Relaxed structures: Pnma Ni3B(010) on Fd-3m C(111)

1 cell of Ni3B(010) on 4 of C(111), with [001] along [1-21]; the film is strained by +0.7% and −2.1% in the plane and +0.9% along its normal. The learned potential PET-MAD placed the film on the substrate, for up to three pairs of terminations. DFT then relaxed up to 6 Å on each side of the interface, with the rest of the substrate held and the rest of the film rigid, and the same atoms of each slab alone.

The interface (8 B, 56 C, 4 H and 24 Ni atoms), relaxed in r2SCAN+rVV10:
92
Lattice="0 4.3586 0 -5.0329 0 0 0 0 40.96" pbc="T T F"
H -3.773 0.726 6.725
H -1.257 0.726 6.725
H -5.031 2.905 6.725
H -2.515 2.905 6.725
C -3.774 0.726 7.825
C -1.258 0.726 7.825
C -2.516 2.905 7.825
C 0 2.905 7.825
C -5.032 1.452 8.309
C -2.516 1.452 8.309
C -3.774 3.631 8.309
C -1.258 3.631 8.309
C -2.516 1.452 9.851
C 0 1.452 9.851
C -3.775 3.632 9.851
C -1.258 3.632 9.851
C -2.516 0 10.364
C 0 0 10.364
C -3.774 2.179 10.364
C -1.258 2.179 10.364
C -2.517 0 11.901
C 0 0 11.901
C -3.775 2.179 11.901
C -1.258 2.179 11.901
C -3.775 0.726 12.415
C -1.258 0.726 12.415
C -2.517 2.906 12.415
C 0 2.906 12.415
C -3.775 0.726 13.956
C -1.258 0.726 13.956
C -2.517 2.906 13.956
C 0 2.906 13.956
C -2.517 1.453 14.47
C 0 1.453 14.47
C -3.775 3.632 14.47
C -1.258 3.632 14.47
C -2.517 1.453 16.011
C 0 1.453 16.011
C -3.775 3.632 16.011
C -1.258 3.632 16.011
C -2.517 0 16.524
C 0 0 16.524
C -3.775 2.179 16.524
C -1.258 2.179 16.524
C -5.031 0.008 18.061
C -2.517 0.003 18.078
C -3.775 2.183 18.068
C -1.261 2.183 18.072
C -3.775 0.731 18.576
C -1.253 0.727 18.582
C -2.521 2.908 18.583
C -0.001 2.915 18.561
C -3.773 0.738 20.134
C -0.004 2.926 20.113
C -1.247 0.732 20.151
C -2.524 2.91 20.173
C -5.022 1.49 20.645
C -1.256 3.636 20.611
C -3.792 3.652 20.604
C -2.51 1.429 20.657
B -2.455 1.168 22.237
B -5.002 1.818 22.227
Ni -1.638 3.31 22.527
Ni -4.171 3.881 22.533
Ni -1.058 1.058 23.646
Ni -3.587 1.785 23.653
Ni -0.345 3.232 24.576
Ni -2.866 3.99 24.571
B -1.371 0.081 25.815
Ni -4.619 0.937 25.76
Ni -2.105 1.926 25.755
B -3.888 2.787 25.822
Ni -0.363 3.214 27.038
Ni -2.876 4.016 27.037
Ni -1.048 1.031 27.838
Ni -3.567 1.842 27.839
B -2.546 0.608 29.08
B -0.037 2.265 29.08
Ni -1.832 3.099 29.08
Ni -4.343 4.121 29.08
Ni -1.046 1.025 30.313
Ni -3.564 1.839 30.312
Ni -0.365 3.204 31.121
Ni -2.881 4.019 31.121
Ni -4.611 0.896 32.327
Ni -2.097 1.971 32.327
B -1.395 0.074 32.387
B -3.913 2.793 32.39
Ni -0.358 3.259 33.654
Ni -2.874 3.972 33.653
Ni -1.067 1.086 34.232
Ni -3.584 1.786 34.233

The slab of Fd-3m C(111) alone (56 C and 4 H atoms), relaxed in r2SCAN+rVV10:
60
Lattice="0 4.3586 0 -5.0329 0 0 0 0 28" pbc="T T F"
H -3.773 0.726 7.023
H -1.257 0.726 7.023
H -5.031 2.905 7.023
H -2.515 2.905 7.023
C -3.774 0.726 8.123
C -1.258 0.726 8.123
C -2.516 2.905 8.123
C 0 2.905 8.123
C -5.032 1.452 8.608
C -2.516 1.452 8.608
C -3.774 3.631 8.608
C -1.258 3.631 8.608
C -2.516 1.452 10.149
C 0 1.452 10.149
C -3.775 3.632 10.149
C -1.258 3.632 10.149
C -2.516 0 10.662
C 0 0 10.662
C -3.774 2.179 10.662
C -1.258 2.179 10.662
C -2.517 0 12.2
C 0 0 12.2
C -3.775 2.179 12.2
C -1.258 2.179 12.2
C -3.775 0.726 12.713
C -1.258 0.726 12.713
C -2.517 2.906 12.713
C 0 2.906 12.713
C -3.775 0.726 14.254
C -1.258 0.726 14.254
C -2.517 2.906 14.254
C 0 2.906 14.254
C -2.517 1.453 14.768
C 0 1.453 14.768
C -3.775 3.632 14.768
C -1.258 3.632 14.768
C -2.517 1.453 16.309
C 0 1.453 16.309
C -3.775 3.632 16.309
C -1.258 3.632 16.309
C -2.517 0 16.823
C 0 0 16.823
C -3.775 2.179 16.823
C -1.258 2.179 16.823
C -2.512 0.003 18.381
C -3.773 2.179 18.38
C -1.253 2.177 18.381
C -5.032 4.354 18.38
C -3.775 0.724 18.862
C -1.253 0.725 18.864
C -5.03 2.903 18.864
C -2.513 2.906 18.86
C -3.788 0.717 20.548
C -1.271 0.717 20.557
C -2.529 2.896 20.552
C -0.013 2.896 20.555
C -2.529 1.441 20.826
C -0.014 1.443 20.821
C -3.788 3.621 20.822
C -1.27 3.622 20.824

The strained slab of Pnma Ni3B(010) alone (8 B and 24 Ni atoms), relaxed in r2SCAN+rVV10:
32
Lattice="0 4.3586 0 -5.0329 0 0 0 0 25.6" pbc="T T F"
Ni -1.823 3.087 6.944
Ni -4.34 4.159 6.944
B -2.543 0.516 7.06
B -0.027 2.371 7.06
Ni -1.004 1.024 8.054
Ni -3.52 1.864 8.054
Ni -0.337 3.205 8.986
Ni -2.853 4.041 8.986
B -1.361 0.097 10.228
Ni -4.594 0.935 10.177
Ni -2.078 1.953 10.178
B -3.878 2.792 10.229
Ni -0.352 3.223 11.454
Ni -2.868 4.025 11.455
Ni -1.038 1.039 12.254
Ni -3.557 1.85 12.255
B -2.536 0.616 13.496
B -0.027 2.273 13.496
Ni -1.822 3.107 13.496
Ni -4.333 4.129 13.496
Ni -1.035 1.033 14.729
Ni -3.554 1.847 14.727
Ni -0.355 3.212 15.537
Ni -2.871 4.027 15.537
Ni -4.601 0.904 16.742
Ni -2.087 1.979 16.743
B -1.385 0.082 16.803
B -3.903 2.801 16.806
Ni -0.348 3.267 18.07
Ni -2.864 3.98 18.068
Ni -1.057 1.094 18.648
Ni -3.574 1.794 18.649

The strained slab of Pnma Ni3B(010) alone (8 B and 24 Ni atoms), relaxed in r2SCAN+rVV10:
32
Lattice="0 4.3586 0 -5.0329 0 0 0 0 25.6" pbc="T T F"
Ni -2.118 2.988 6.913
Ni -4.634 3.696 6.913
Ni -2.821 0.8 7.509
Ni -0.305 1.526 7.51
B -4.303 0.342 8.761
B -1.787 1.982 8.763
Ni -3.603 2.806 8.832
Ni -1.087 3.877 8.832
Ni -2.823 0.764 10.043
Ni -0.306 1.559 10.042
Ni -2.122 2.944 10.859
Ni -4.641 3.739 10.859
Ni -1.347 0.653 12.096
Ni -3.86 1.674 12.096
B -0.622 2.509 12.096
B -3.143 4.166 12.095
Ni -2.124 2.933 13.337
Ni -4.642 3.742 13.337
Ni -2.804 0.747 14.154
Ni -0.291 1.558 14.155
B -4.31 0.317 15.375
B -1.795 1.991 15.375
Ni -3.587 2.83 15.401
Ni -1.067 3.835 15.402
Ni -2.818 0.739 16.604
Ni -0.302 1.566 16.603
Ni -2.15 2.913 17.525
Ni -4.667 3.751 17.522
B -0.61 2.404 18.503
B -3.128 4.261 18.503
Ni -1.35 0.623 18.656
Ni -3.867 1.681 18.657

The interface (8 B, 56 C, 4 H and 24 Ni atoms), relaxed in r2SCAN+rVV10:
92
Lattice="0 4.3586 0 -5.0329 0 0 0 0 40.96" pbc="T T F"
H -3.773 0.726 6.696
H -1.257 0.726 6.696
H -5.031 2.905 6.696
H -2.515 2.905 6.696
C -3.774 0.726 7.796
C -1.258 0.726 7.796
C -2.516 2.905 7.796
C 0 2.905 7.796
C -5.032 1.452 8.28
C -2.516 1.452 8.28
C -3.774 3.631 8.28
C -1.258 3.631 8.28
C -2.516 1.452 9.822
C 0 1.452 9.822
C -3.775 3.632 9.822
C -1.258 3.632 9.822
C -2.516 0 10.334
C 0 0 10.334
C -3.774 2.179 10.334
C -1.258 2.179 10.334
C -2.517 0 11.872
C 0 0 11.872
C -3.775 2.179 11.872
C -1.258 2.179 11.872
C -3.775 0.726 12.386
C -1.258 0.726 12.386
C -2.517 2.906 12.386
C 0 2.906 12.386
C -3.775 0.726 13.927
C -1.258 0.726 13.927
C -2.517 2.906 13.927
C 0 2.906 13.927
C -2.517 1.453 14.44
C 0 1.453 14.44
C -3.775 3.632 14.44
C -1.258 3.632 14.44
C -2.517 1.453 15.981
C 0 1.453 15.981
C -3.775 3.632 15.981
C -1.258 3.632 15.981
C -2.517 0 16.495
C 0 0 16.495
C -3.775 2.179 16.495
C -1.258 2.179 16.495
C -2.518 0.002 18.048
C -0.002 0.005 18.047
C -3.775 2.177 18.036
C -1.258 2.179 18.035
C -5.032 2.909 18.525
C -2.514 2.9 18.531
C -3.778 0.727 18.557
C -1.262 0.735 18.563
C -2.516 2.892 20.085
C 0 2.905 20.09
C -3.783 0.728 20.152
C -1.264 0.738 20.176
C -5.032 1.467 20.597
C -3.761 3.623 20.562
C -1.26 3.632 20.567
C -2.539 1.453 20.651
Ni -4.893 2.76 22.169
Ni -2.379 3.514 22.219
Ni -2.959 1.353 22.75
Ni -0.574 0.518 23.269
B -1.336 2.319 23.463
B -3.843 4.074 23.486
Ni -4.829 2.813 24.615
Ni -2.313 3.584 24.62
Ni -4.115 0.657 25.346
Ni -1.619 1.409 25.357
B -2.646 0.205 26.624
B -0.128 1.871 26.611
Ni -3.344 2.689 26.644
Ni -0.828 3.75 26.64
Ni -4.138 0.639 27.859
Ni -1.624 1.449 27.86
Ni -4.818 2.812 28.676
Ni -2.305 3.623 28.678
Ni -0.57 0.526 29.895
Ni -3.085 1.551 29.898
B -1.289 2.389 29.911
B -3.806 4.048 29.914
Ni -4.819 2.812 31.153
Ni -2.303 3.622 31.153
Ni -4.142 0.627 31.918
Ni -1.625 1.448 31.92
B -2.623 0.216 33.151
B -0.107 1.855 33.154
Ni -3.354 2.742 33.239
Ni -0.838 3.688 33.239
Ni -4.123 0.659 34.324
Ni -1.611 1.415 34.324

The strained slab of Pnma Ni3B(010) alone (8 B and 24 Ni atoms), relaxed in r2SCAN+rVV10:
32
Lattice="0 4.3586 0 -5.0329 0 0 0 0 25.6" pbc="T T F"
Ni -4.859 2.848 6.713
Ni -2.342 3.616 6.713
Ni -0.596 0.577 7.819
Ni -3.113 1.529 7.819
B -1.326 2.409 7.881
B -3.843 4.055 7.881
Ni -4.842 2.834 9.129
Ni -2.325 3.631 9.129
Ni -4.153 0.656 9.905
Ni -1.637 1.451 9.905
B -2.656 0.227 11.152
B -0.14 1.879 11.152
Ni -3.37 2.718 11.16
Ni -0.854 3.748 11.162
Ni -4.157 0.65 12.391
Ni -1.643 1.459 12.392
Ni -4.837 2.822 13.209
Ni -2.324 3.633 13.21
Ni -0.588 0.536 14.428
Ni -3.103 1.562 14.43
B -1.308 2.399 14.444
B -3.825 4.059 14.446
Ni -4.838 2.822 15.686
Ni -2.321 3.633 15.685
Ni -4.16 0.637 16.451
Ni -1.644 1.458 16.452
B -2.642 0.226 17.683
B -0.125 1.866 17.687
Ni -3.373 2.753 17.771
Ni -0.857 3.699 17.772
Ni -4.142 0.67 18.856
Ni -1.63 1.425 18.857
